Relaxed structures: amorphous Mo57Al28W15

A learned potential made each cell by melting and quenching, and DFT then relaxed it at 0 K.

A cell of the glass, with its volume free (28 Al, 57 Mo and 15 W atoms), relaxed in r2SCAN:
100
Lattice="11.6249 0 0 0 11.6249 0 0 0 11.6249" pbc="T T T"
W 11.455 7.322 0.332
Mo 6.272 3.483 0.362
W 4.579 8.364 0.515
Al 8.908 11.412 0.625
Mo 7.075 9.442 0.832
Mo 3.72 1.494 0.949
Mo 1.939 8.832 0.957
Mo 6.462 0.819 1.145
Mo 8.983 2.642 1.114
Mo 8.911 7.127 1.064
Mo 2.672 3.958 1.237
Al 10.631 4.912 1.273
W 4.651 5.665 1.472
Mo 0.39 2.532 1.594
Mo 7.725 4.898 1.983
Mo 1.793 6.391 2.05
Mo 10.381 9.677 2.156
W 0.959 11.488 2.188
Mo 6.608 7.291 2.308
W 5.068 3.222 2.54
Mo 3.418 10.602 2.455
Al 10.15 0.935 2.683
Al 10.917 7.052 2.99
Mo 5.89 9.925 2.995
Mo 3.927 7.628 3.154
Mo 7.929 11.388 3.261
Mo 7.467 2.482 3.425
Mo 0.818 4.263 3.456
Al 5.011 0.834 3.585
Mo 2.716 2.197 3.557
Mo 9.889 3.573 3.588
Al 8.429 8.603 3.627
W 1.203 9.03 3.598
Al 3.337 4.947 3.772
Mo 5.944 5.314 4.113
Al 0.33 1.734 4.289
Mo 8.435 5.836 4.415
Mo 10.969 10.831 4.559
Mo 2.355 11.302 4.738
W 5.972 7.826 4.789
Mo 1.584 6.756 4.865
Al 10.961 5.599 5.117
Mo 4.964 3.293 5.267
Mo 9.495 1.285 5.425
W 10.475 8.228 5.371
Al 3.283 8.732 5.391
Mo 5.14 10.538 5.394
Al 6.689 1.063 5.614
Mo 7.827 10.309 5.661
W 7.954 3.458 5.942
Mo 1.991 3.968 5.957
Al 4.07 6.134 6.1
W 10.904 3.257 6.24
Mo 3.872 1.348 6.396
Al 7.977 7.741 6.394
Mo 0.872 9.388 6.488
Mo 0.931 0.758 6.622
Mo 6.586 5.442 6.991
Al 9.441 5.816 7.129
Mo 10.244 10.755 7.06
Mo 0.382 6.66 7.318
W 5.429 8.5 7.28
Al 3.118 10.532 7.313
Mo 8.196 0.752 7.841
W 6.207 2.432 7.805
Mo 4.166 3.88 7.778
Mo 2.689 7.838 7.807
Mo 5.674 11.212 7.992
Al 10.171 8.355 8.174
Al 7.854 9.623 8.231
Mo 10.745 1.728 8.439
Mo 1.717 2.767 8.368
Mo 8.742 3.778 8.489
Al 11.404 4.411 8.485
Al 2.262 5.405 8.65
W 4.744 6.469 8.971
Mo 7.742 6.887 9.033
Mo 0.925 11.342 8.995
Mo 3.323 0.942 9.088
Mo 6.383 4.284 9.563
Al 9.802 11.082 9.594
Al 0.923 8.126 9.711
Mo 10.39 6.268 9.822
Mo 3.319 9.446 9.75
Al 5.954 8.863 9.906
Al 5.516 1.642 10.317
Mo 8.276 1.982 10.302
Al 7.194 11.19 10.295
W 3.791 3.938 10.388
Mo 10.615 3.29 10.669
Mo 8.873 8.758 10.717
Al 1.696 2.214 10.885
W 1.027 4.908 11.011
Al 8.534 4.863 11.048
Mo 2.95 6.587 11.095
Mo 6.325 6.457 11.246
Al 11.157 0.848 11.376
Al 4.781 10.916 11.428
Mo 2.066 11.133 11.423
Mo 11.197 9.91 11.454

A cell of the glass, with its volume free (28 Al, 57 Mo and 15 W atoms), relaxed in r2SCAN:
100
Lattice="11.6404 0 0 0 11.6404 0 0 0 11.6404" pbc="T T T"
Mo 0.958 2.532 0.123
Al 3.493 3.397 0.113
Mo 6.096 4.4 0.159
Mo 8.904 0.41 0.3
Mo 8.331 7.953 0.285
Mo 5.583 1.634 0.419
Al 10.662 9.526 0.423
Mo 4.542 10.649 0.849
Mo 8.774 4.974 1.027
Al 10.094 2.632 1.077
Mo 3.792 5.901 1.174
W 1.777 10.18 1.405
Al 11.404 0.265 1.615
Mo 2.503 1.092 1.709
Al 6.615 6.494 1.715
Mo 0.979 7.639 1.68
W 11.512 4.924 1.846
W 7.544 2.637 1.926
W 3.693 8.364 2.146
Al 7.131 0.021 2.198
Mo 6.114 9.215 2.245
Mo 2.247 4.052 2.368
W 9.695 7.227 2.547
Mo 8.762 9.714 2.505
Mo 4.827 3.596 2.559
Mo 9.474 1.064 3.076
Mo 5.154 1.178 3.084
Mo 0.274 2.388 3.085
Mo 11.175 9.606 3.2
W 9.496 3.931 3.514
Mo 7.064 4.787 3.604
Mo 2.184 6.35 3.57
Al 4.839 6.197 3.712
Mo 3.602 10.872 3.699
Al 7.17 7.627 4.018
Mo 0.867 0.08 4.088
Al 2.923 1.9 4.268
Mo 1.996 8.986 4.312
Al 0.43 4.547 4.483
Mo 11.518 7.153 4.484
W 7.457 1.655 4.628
Al 4.875 8.719 4.569
Mo 6.931 10.556 4.733
Al 8.945 6.151 5.018
Mo 3.199 4.525 5.132
Mo 9.291 8.725 5.064
Al 9.464 11.376 5.225
Al 5.422 3.256 5.274
Mo 10.153 2.348 5.525
Al 4.994 0.512 5.712
Al 11.539 9.907 5.848
Mo 1.067 2.497 6.028
Mo 7.858 4.034 6.141
Mo 6.081 5.976 6.084
Al 3.412 7.053 6.07
Mo 2.261 11.476 6.404
Mo 10.528 4.882 6.537
Al 6.894 8.503 6.539
W 1.51 5.185 6.941
Mo 4.3 9.606 6.892
Mo 3.405 2.447 6.961
Mo 11.024 7.612 7.148
Al 1.767 8.825 7.112
Mo 11.101 0.594 7.202
Mo 9.114 9.833 7.321
Mo 8.632 1.264 7.62
Mo 6.273 2.198 7.626
Al 4.131 4.928 7.65
Al 6.684 10.986 7.569
W 8.443 6.614 7.692
Al 11.556 3.153 8.245
Mo 4.217 0.31 8.287
W 9.07 3.861 8.469
Al 5.24 7.374 8.501
Mo 11.638 10.288 8.591
Al 6.534 4.724 8.743
Mo 2.439 6.944 8.778
Mo 1.682 1.271 8.873
Mo 11.37 5.84 8.995
Mo 2.157 3.989 9.323
Mo 7.415 8.788 9.329
Al 2.513 10.195 9.328
Mo 4.698 2.819 9.515
W 9.932 8.175 9.527
Mo 5.051 9.878 9.739
Mo 9.087 10.833 9.655
Mo 6.506 0.516 9.962
W 10.283 1.558 10.012
Al 4.227 5.556 10.255
Mo 8.355 5.89 10.251
Mo 0.817 8.33 10.315
Mo 7.949 2.889 10.745
W 10.711 4.111 10.712
Al 3.362 0.739 10.829
Mo 0.556 11.614 10.846
Mo 3.166 8.108 11.148
W 1.601 5.583 11.387
Mo 5.638 7.839 11.421
W 10.675 6.721 11.626
Al 7.069 10.223 11.598

A cell of the glass, with its volume free (28 Al, 57 Mo and 15 W atoms), relaxed in r2SCAN:
100
Lattice="11.6343 0 0 0 11.6343 0 0 0 11.6343" pbc="T T T"
W 3.883 4.285 0.14
Mo 2.586 11.257 0.061
Mo 1.877 2.501 0.165
Al 7.919 9.654 0.289
Mo 0.212 0.338 0.36
W 9.353 0.809 0.683
Mo 9.716 7.682 0.699
Al 4.206 1.658 0.945
Mo 5.373 6.471 0.867
Mo 5.784 11.14 0.913
Mo 1.535 4.901 1.018
Mo 6.98 1.902 1.158
W 3.525 8.884 1.242
Mo 8.883 3.606 1.423
W 10.686 5.362 1.537
Al 10.345 9.912 1.759
Mo 0.95 7.392 1.883
Mo 7.914 6.154 2.036
Al 6.216 8.653 2.037
Al 11.441 2.758 2.066
Al 5.33 4.15 2.259
W 1.86 1 2.46
Mo 3.393 6.432 2.47
Al 1.317 10.016 2.506
Al 7.992 11.184 2.571
Mo 3.965 11.025 2.781
Mo 2.672 3.509 2.855
Mo 10.991 0.29 3.311
Mo 5.698 1.506 3.323
Mo 8.885 1.828 3.512
Al 10.39 7.1 3.538
Mo 8.329 8.635 3.691
Mo 9.718 4.24 3.843
Mo 0.754 5.269 3.78
Al 5.853 6.451 3.848
W 7.093 3.867 4.04
Al 3.963 8.697 4.059
Al 6.346 10.279 4.277
Al 3.375 1.481 4.505
Mo 1.273 8.031 4.543
Mo 10.747 9.734 4.65
Mo 0.476 2.075 4.735
Mo 4.668 3.829 4.854
W 1.896 10.897 5.043
Mo 8.3 6.254 5.092
Mo 8.787 11.365 5.208
Mo 3.571 6.299 5.333
Al 2.072 3.889 5.49
Mo 6.683 1.39 5.642
Mo 4.445 10.941 5.785
W 10.856 4.647 6.064
Mo 5.926 8.143 6.103
Mo 10.027 1.888 6.217
Mo 11.009 7.257 6.305
Al 8.166 3.854 6.361
Al 8.714 8.678 6.364
W 5.928 5.504 6.552
Mo 3.005 8.726 6.562
Mo 1.479 6.034 6.87
Mo 0.386 0.481 7.036
Mo 2.948 1.777 6.963
Al 0.464 9.493 6.995
Al 7.04 10.689 7.04
Mo 5.627 3.114 7.483
Al 3.436 4.432 7.541
Mo 0.699 3.139 7.833
Mo 8.737 6.3 7.769
W 9.721 10.762 7.772
Al 5.269 0.638 7.973
Mo 7.938 1.565 7.974
W 2.76 11.043 8.047
Mo 3.765 7.034 8.266
W 5.088 9.533 8.311
Mo 9.755 3.588 8.435
Al 6.306 7.106 8.589
Mo 11.27 5.599 8.716
Mo 1.262 7.701 8.915
Mo 7.344 4.411 8.953
Mo 7.908 9.057 8.998
Mo 10.301 8.133 9.274
W 10.334 1.11 9.398
Mo 3.642 2.328 9.503
Mo 0.58 10.47 9.45
Al 1.324 1.279 9.56
Mo 4.95 5.101 9.61
Mo 1.941 4.798 9.762
W 7.451 11.534 9.941
Al 3.065 9.217 10.028
Al 4.704 11.407 10.225
Mo 5.937 2.26 10.256
Al 8.502 2.619 10.58
Mo 9.996 10.303 10.625
Mo 9.333 5.326 10.706
Mo 7.562 7.082 10.84
W 11.207 3.457 10.931
Mo 5.567 8.853 10.891
Al 0.16 6.487 11.054
Al 2.928 6.86 11.183
Al 6.797 4.478 11.609
Mo 0.798 9.041 11.567

A cell of the glass, with its volume free (28 Al, 57 Mo and 15 W atoms), relaxed in r2SCAN:
100
Lattice="11.6315 0 0 0 11.6315 0 0 0 11.6315" pbc="T T T"
Mo 6.072 5.188 0.026
Al 2.001 3.365 0.173
Al 1.653 10.274 0.175
Al 4.623 2.922 0.301
Mo 4.091 7.223 0.271
W 8.996 6.606 0.458
Mo 3.186 0.691 0.585
W 11.625 5.408 0.809
W 9.057 9.146 0.842
Mo 7.046 2.364 0.981
Mo 1.731 7.815 1.266
Mo 5.491 0.098 1.469
Mo 3.142 5.208 1.623
Al 6.46 9.183 1.552
Al 8.315 11.626 1.594
Mo 0.472 1.249 1.775
Mo 9.518 2.459 1.773
Mo 11.393 10.27 1.941
Al 7.763 4.839 2.119
Al 5.729 6.569 2.192
Al 10.777 7.622 2.254
Mo 4.025 9.598 2.435
Mo 0.936 3.608 2.669
Mo 5.305 3.976 2.694
Mo 3.353 2.225 2.78
Mo 8.208 7.598 2.933
Al 2.117 11.298 3.125
Mo 10.153 5.043 3.208
Al 6.216 1.538 3.347
Al 1.021 6.211 3.265
W 3.418 7.202 3.423
W 9.589 9.713 3.742
Mo 6.916 10.483 3.846
W 0.916 8.93 3.859
Al 8.752 0.804 4.121
Al 10.668 2.545 4.243
Mo 5.837 8.139 4.247
Mo 7.809 3.329 4.297
Mo 11.33 11.583 4.389
Mo 4.389 0.09 4.495
Mo 3.047 4.854 4.711
Mo 5.609 5.411 4.748
Mo 1.741 1.839 4.787
Mo 8.014 5.921 4.831
Mo 10.54 6.981 4.994
Al 3.449 9.357 5.005
Al 4.686 2.798 5.197
W 0.572 4.527 5.182
Al 8.219 8.389 5.611
Mo 6.602 1.055 5.83
Mo 1.525 7.39 5.781
Al 9.69 4.308 6.009
W 1.41 10.654 6.003
Al 4.112 7.125 6.118
Mo 8.466 10.842 6.251
Mo 10.73 9.225 6.408
W 5.83 9.784 6.379
Mo 11.509 2.646 6.88
Mo 7.205 4.163 6.875
Al 6.562 6.832 6.897
Al 10.821 0.122 6.956
Al 2.543 3.354 7.048
Mo 3.999 0.144 7.112
Mo 8.729 1.874 7.287
Mo 4.788 4.832 7.412
Mo 9.17 6.559 7.498
Mo 11.62 5.346 7.628
Mo 2.901 9.057 7.624
Mo 5.275 2.271 7.807
Mo 1.562 0.924 7.941
Mo 2.41 6.134 7.903
W 7.524 8.928 8.214
Al 6.833 0.098 8.283
Al 0.238 7.82 8.491
Mo 9.477 3.804 8.752
Mo 9.285 10.896 8.871
Al 4.796 7.067 9.035
W 5.082 9.744 8.978
Al 10.738 1.471 9.156
Mo 0.325 10.408 9.153
Mo 0.917 3.571 9.304
Mo 7.484 5.865 9.384
Mo 3.376 2.16 9.633
Al 2.957 11.122 9.643
Mo 6.567 3.204 9.761
W 9.394 8.451 9.822
Mo 3.893 4.669 10.022
W 10.458 5.857 10.022
Mo 2.425 8.479 9.996
Mo 5.392 0.683 10.38
W 1.671 6.035 10.429
Mo 8.421 1.479 10.535
Mo 1.074 1.044 10.764
Al 6.732 8.002 10.81
Mo 7.376 10.605 10.801
Al 8.595 4.144 11.277
Mo 11.465 8.285 11.28
Mo 10.411 11.288 11.288
Mo 10.977 2.978 11.369
W 4.439 9.766 11.486

A cell of the glass, with its volume free (28 Al, 57 Mo and 15 W atoms), relaxed in r2SCAN:
100
Lattice="11.633 0 0 0 11.633 0 0 0 11.633" pbc="T T T"
Al 0.751 3.516 0.057
Al 8.036 4.956 0.318
Mo 2.72 5.313 0.262
Al 0.197 10.66 0.332
Al 0.203 6.193 0.47
Mo 9.331 7.143 0.966
Mo 4.201 7.226 1.223
Mo 1.875 0.968 1.403
Al 3.523 3.01 1.36
Mo 10.263 4.214 1.542
Mo 9.396 10.241 1.509
Mo 11.137 1.49 1.552
Mo 5.718 4.542 1.737
Mo 11.558 8.548 1.738
Mo 6.762 11.032 1.695
Al 8.65 1.155 1.938
Mo 2.341 9.693 1.872
Al 7.234 8.41 2.022
Al 4.197 11.538 1.981
Mo 6.024 1.915 2.163
Mo 1.953 7.087 2.403
Mo 1.048 4.186 2.533
Al 8.019 3.526 2.677
Mo 4.835 9.215 2.881
Al 3.519 5.054 3.067
Al 10.973 6.336 3.074
Mo 11.556 11.052 3.111
Mo 8.13 6.104 3.166
W 5.653 6.801 3.52
W 9.637 8.638 3.517
Al 4.095 1.73 3.862
Al 1.3 1.843 3.883
Mo 10.204 2.003 4.008
Mo 2.49 10.947 4.059
Mo 8.792 11.207 4.249
W 5.789 4.037 4.42
Mo 0.492 8.8 4.389
W 5.657 11.118 4.369
Mo 7.252 1.684 4.491
Al 11.198 4.328 4.664
Mo 7.416 8.962 4.652
Mo 1.461 6.03 4.847
Al 3.042 8.355 4.829
W 8.671 4.222 5.126
Mo 3.082 3.546 5.309
Al 4.105 5.975 5.444
Mo 9.963 7.022 5.556
Mo 11.496 0.271 5.668
Mo 6.965 6.109 5.738
Mo 2.751 0.87 6.035
Mo 5.455 8.283 6.038
Al 9.065 1.185 6.365
Mo 5.223 1.719 6.366
Mo 9.98 9.902 6.37
Mo 0.718 2.809 6.493
Al 1.541 10.115 6.598
Mo 4.275 10.391 6.647
W 0.902 7.653 6.878
W 7.254 3.171 7.017
Mo 6.838 11.184 6.978
Mo 5.052 4.441 7.235
Al 2.161 5.106 7.223
Mo 11.186 5.371 7.215
W 7.875 8.265 7.237
Mo 3.518 7.444 7.579
Mo 8.664 5.614 7.661
Al 3.195 2.686 7.848
Al 9.915 3.263 8.098
Mo 10.783 0.731 8.333
Al 10.346 7.787 8.281
W 1.738 0.557 8.408
Al 6.026 6.484 8.523
W 4.391 0.171 8.891
Al 8.223 1.4 8.927
Mo 8.809 10.057 8.907
Mo 0.772 3.498 9.041
W 5.943 9.114 9.045
Mo 2.904 9.466 8.973
Mo 5.646 2.469 9.14
Mo 0.232 10.032 9.176
Mo 3.499 4.851 9.391
Mo 1.066 6.593 9.386
Al 7.74 4.137 9.53
Mo 8.246 7.188 9.792
Mo 10.324 5.403 10.036
Mo 3.945 7.263 10.216
Mo 6.671 11.435 10.172
W 2.855 2.367 10.399
Al 0.401 1.158 10.6
W 10.466 8.56 10.837
W 9.44 0.027 10.939
Mo 9.877 2.793 10.864
Mo 5.42 4.627 10.914
Mo 2.634 11.116 11.01
Al 1.717 8.407 11.284
Al 7.761 9.326 11.27
Mo 4.911 1.188 11.47
Mo 7.369 2.262 11.451
Mo 6.316 7.071 11.462
W 4.863 9.766 11.493

A cell of the glass, with its volume free (28 Al, 57 Mo and 15 W atoms), relaxed in r2SCAN:
100
Lattice="11.6457 0 0 0 11.6457 0 0 0 11.6457" pbc="T T T"
Mo 3.409 4.667 0.137
Mo 1.841 0.394 0.261
W 8.471 9.699 0.346
Mo 4.511 1.703 0.365
Mo 6.363 3.696 0.392
Mo 6.27 11.251 0.45
Mo 2.474 7.266 0.639
Mo 3.774 10.273 0.845
Mo 7.915 1.803 0.874
Al 11.607 5.402 0.886
Al 10.071 0.32 0.988
Mo 8.942 4.513 0.958
Mo 11.13 2.729 1.371
Mo 5.536 8.448 1.436
Mo 1.134 9.741 1.544
Mo 9.456 6.999 1.634
Mo 6.832 6.191 1.931
Mo 2.493 2.149 2.314
W 10.274 9.521 2.262
Al 4.142 6.282 2.374
W 4.789 3.743 2.508
W 1.849 4.64 2.491
Mo 0.715 7.25 2.693
Al 8.035 11.379 2.713
Mo 6.077 1.501 2.774
Al 0.23 0.489 2.914
Al 5.266 10.56 3.019
Al 7.48 3.765 3.052
Al 3.015 8.64 3.079
Mo 7.834 8.809 3.142
Mo 9.534 1.989 3.246
Al 2.712 11.277 3.173
W 10.29 4.763 3.292
Mo 5.488 8.045 3.974
Mo 0.455 2.894 4.12
Mo 8.03 6.383 4.233
Mo 10.323 7.721 4.228
Mo 0.642 9.913 4.262
Mo 5.647 5.47 4.501
W 3.346 3.518 4.631
Mo 3.075 6.391 4.841
Al 9.468 10.343 4.754
Al 0.6 5.462 4.904
Al 4.612 0.714 5.071
Mo 6.735 10.493 5.12
Mo 1.905 1.023 5.271
Mo 7.889 1.111 5.344
Mo 5.942 3.009 5.299
Mo 3.535 9.78 5.421
Al 8.589 3.726 5.455
Mo 10.864 0.766 5.641
Mo 1.229 7.93 5.706
Mo 9.843 6.046 6.026
Mo 7.851 8.246 6.136
Al 11.044 3.397 6.433
Al 4.91 7.459 6.467
Mo 1.946 3.95 6.679
Al 1.142 10.434 6.749
Mo 10.402 8.738 6.849
Mo 7.081 5.62 6.925
Mo 4.598 4.932 7.075
Al 8.422 10.748 7.279
W 4.116 2.414 7.372
Mo 5.595 9.845 7.398
Al 3.46 11.591 7.351
W 6.234 0.692 7.518
Al 2.408 6.484 7.472
Al 0.962 1.585 7.768
Al 6.893 3.163 7.772
W 9.339 1.743 7.878
Mo 11.534 5.917 7.88
W 9.244 4.35 8.051
Mo 3.157 9.019 8.072
Al 10.831 11.165 8.296
Al 8.898 6.905 8.378
W 6.272 7.393 8.745
W 0.502 8.597 8.723
Mo 11.6 3.611 9.164
Mo 2.439 4.341 9.208
Mo 1.661 11.155 9.31
W 9.367 9.15 9.388
Al 3.747 6.645 9.618
Al 4.955 3.829 9.727
Mo 6.945 10.203 9.65
Mo 3.063 1.811 9.779
Al 7.358 5.086 9.807
Mo 4.35 11.26 9.834
Mo 6.553 1.61 9.997
W 8.85 0.264 10.096
Mo 1.071 6.314 10.207
Mo 11.382 1.333 10.363
Al 9.127 2.968 10.396
Mo 10.026 5.628 10.462
Mo 4.965 8.829 10.499
Mo 2.206 9.192 10.69
W 11.184 10.358 10.918
Mo 7.935 7.402 11.041
Al 1.443 3.14 11.508
Mo 5.443 6.147 11.507
Mo 11.174 7.932 11.627
